Relaxed point defects in CaMgHf2N4 (R-3m)

Each is one defect in a periodic cell, named by the atoms that it adds and removes. Nearby atoms may have rearranged, and its site needn't be the most stable one. Unless it was free, the lattice is the bulk crystal's, which may come from another functional.

One N vacancy (Ca12Hf24Mg12N47), relaxed in r2SCAN:
95
Lattice="9.6919 5.5956 0 0 -11.1912 0 3.2306 -14.9217 -10.704" pbc="T T T"
Ca 3.23 -14.921 -10.693
N 4.847 -21.447 -9.092
N 6.464 -18.655 -9.093
N 9.705 -18.659 -9.096
N 3.232 -18.639 -9.097
N 8.081 -15.855 -9.091
N 11.307 -15.851 -9.092
N 4.833 -15.847 -9.076
N 3.23 -13.071 -9.076
N 6.449 -13.065 -9.097
N 9.689 -13.059 -9.093
N 8.073 -10.261 -9.092
N 11.321 -10.25 -9.072
Hf 4.852 -19.606 -7.889
Hf 3.232 -16.867 -7.946
Hf 6.452 -16.782 -7.892
Hf 9.677 -16.773 -7.889
Hf 8.099 -13.984 -7.888
Hf 11.304 -14.011 -7.888
Hf 4.916 -13.95 -7.945
Hf 3.232 -11.204 -7.891
Hf 6.478 -11.177 -7.889
Hf 9.703 -11.186 -7.891
Hf 8.056 -8.388 -7.888
Hf 11.238 -8.354 -7.947
N 4.834 -17.714 -6.696
N 6.45 -14.913 -6.697
N 9.692 -14.922 -6.689
N 4.846 -12.137 -6.697
N 8.079 -12.122 -6.696
N 11.318 -12.119 -6.697
N 3.23 -9.329 -6.695
N 6.461 -9.325 -6.69
N 9.701 -9.318 -6.697
N 8.073 -6.526 -6.696
N 11.306 -6.541 -6.697
Mg 4.897 -15.884 -5.322
Mg 6.453 -13.062 -5.348
Mg 9.69 -13.057 -5.339
Mg 3.229 -12.998 -5.321
Mg 1.617 -10.257 -5.339
Mg 4.844 -10.257 -5.34
Mg 8.076 -10.26 -5.339
Mg 11.256 -10.287 -5.321
Mg 3.23 -7.451 -5.348
Mg 6.464 -7.46 -5.339
Mg 9.701 -7.466 -5.347
Mg 8.078 -4.665 -5.339
N 1.619 -13.99 -4.012
N 4.844 -13.991 -4.012
N 3.231 -11.19 -4.01
N 6.462 -11.191 -4.007
N 9.691 -11.193 -4.01
N 1.615 -8.394 -4.006
N 4.848 -8.393 -4.005
N 8.077 -8.395 -4.006
N 3.232 -5.594 -4.012
N 6.464 -5.597 -4.01
N 9.694 -5.596 -4.006
N 8.078 -2.799 -4.005
Hf 1.61 -12.121 -2.799
Hf 4.848 -12.122 -2.801
Hf 3.229 -9.325 -2.806
Hf 6.459 -9.326 -2.808
Hf 9.688 -9.324 -2.798
Hf 1.614 -6.529 -2.801
Hf 4.843 -6.531 -2.801
Hf 8.077 -6.528 -2.807
Hf 3.23 -3.73 -2.818
Hf 6.463 -3.729 -2.799
Hf 9.691 -3.731 -2.806
Hf 8.073 -0.932 -2.809
N 1.616 -10.259 -1.601
N 4.845 -10.261 -1.603
N 3.23 -7.46 -1.604
N 6.46 -7.46 -1.6
N 9.691 -7.461 -1.602
N 1.614 -4.663 -1.604
N 4.847 -4.663 -1.603
N 8.073 -4.663 -1.602
N 3.231 -1.865 -1.602
N 6.461 -1.865 -1.604
N 9.692 -1.864 -1.6
N 8.078 0.934 -1.602
Ca 1.615 -8.386 -0.012
Ca 4.849 -8.393 -0.002
Ca 0 -5.598 -0.003
Ca 3.23 -5.594 -0.001
Ca 6.454 -5.601 -0.014
Ca 1.625 -2.802 -0.014
Ca 4.842 -2.797 -0.004
Ca 8.079 -2.788 -0.012
Ca 3.237 -0.005 -0.013
Ca 6.462 0.001 0.001
Ca 8.068 2.795 -0.013
